Relaxed structures: GaAs0.5Sb0.5/In0.0625Al0.9375As0.5625Sb0.4375 on InP(001)

Each layer is strained to the substrate's lattice, and an alloy is one quasirandom cell.

A superlattice of the two layers (Al22As29Ga24In2Sb19), relaxed in r2SCAN:
96
Lattice="8.3226 0 0 0 8.3226 0 0 0 35.3719" pbc="T T T"
Ga 8.241 4.05 0.713
Ga 4.249 4.157 0.739
Ga 4.193 0.012 0.783
Ga 8.29 0.094 0.795
As 2.072 0.038 2.161
As 6.248 0.03 2.199
Sb 2.069 4.139 2.217
As 6.259 4.13 2.179
Ga 6.314 6.242 3.526
Ga 6.235 2.077 3.618
Ga 1.984 6.368 3.617
Ga 2.092 1.97 3.707
As 8.296 2.048 5.033
As 8.282 6.281 5.025
As 4.193 2.036 5.063
Sb 4.179 6.268 5.076
Ga 8.317 4.162 6.368
Ga 8.229 0.007 6.471
Ga 4.16 4.038 6.489
Ga 4.271 0.106 6.595
Sb 2.05 0.034 8.025
As 6.289 0.043 8.006
Sb 2.04 4.12 8.018
Sb 6.276 4.133 8.017
Ga 6.249 6.365 9.438
Ga 2.08 6.239 9.549
Ga 6.349 1.971 9.551
Ga 1.957 2.075 9.665
Sb 4.187 2.039 11.08
As 8.278 2.034 11.098
Sb 4.2 6.287 11.079
Sb 8.289 6.268 11.079
Ga 8.206 4.051 12.514
Ga 0.001 0.09 12.633
Ga 4.293 4.159 12.594
Ga 4.149 0.006 12.738
Sb 2.068 4.136 13.995
As 6.27 4.13 14.047
As 2.038 0.034 14.105
As 6.274 0.026 14.051
Ga 6.324 6.249 15.39
Ga 6.245 2.067 15.478
Ga 1.976 6.3 15.484
Ga 2.082 2.033 15.577
As 4.199 2.048 16.933
As 8.288 2.147 16.897
As 8.277 6.173 16.891
Sb 4.185 6.261 16.937
Al 8.213 4.156 18.335
In 8.297 0 18.422
Al 4.264 4.036 18.382
Al 4.188 0.112 18.463
As 2.177 0.044 19.897
As 6.146 0.031 19.94
Sb 2.073 4.137 19.856
As 6.242 4.126 19.874
Al 6.142 6.249 21.243
Al 6.239 2.066 21.339
Al 2.196 6.356 21.305
Al 2.08 1.983 21.404
As 4.175 2.043 22.749
As 8.307 2.009 22.761
As 4.183 6.292 22.757
Sb 8.315 6.286 22.775
Al 4.162 4.162 24.038
Al 4.176 0.018 24.228
Al 0.003 4.028 24.164
Al 8.31 0.108 24.353
As 2.122 0.048 25.697
As 6.2 0.051 25.69
Sb 2.133 4.128 25.697
Sb 6.193 4.13 25.699
Al 2.105 6.35 27.138
Al 6.215 6.371 27.12
Al 6.112 1.968 27.243
Al 2.219 1.986 27.259
Sb 8.314 2.102 28.699
Sb 8.308 6.217 28.697
As 4.178 2.01 28.782
Sb 4.173 6.293 28.78
Al 4.253 4.04 30.203
Al 8.202 4.156 30.33
Al 4.162 0.104 30.366
In 0.016 8.322 30.486
Sb 2.113 4.134 31.768
As 6.182 4.123 31.775
As 2.23 0.044 31.918
As 6.105 0.032 31.875
Al 6.102 6.238 33.155
Al 6.203 2.077 33.26
Al 2.24 6.316 33.272
Al 2.113 2.024 33.376
As 8.285 2.047 34.649
Sb 8.297 6.259 34.645
As 4.196 2.081 34.735
As 4.21 6.248 34.741
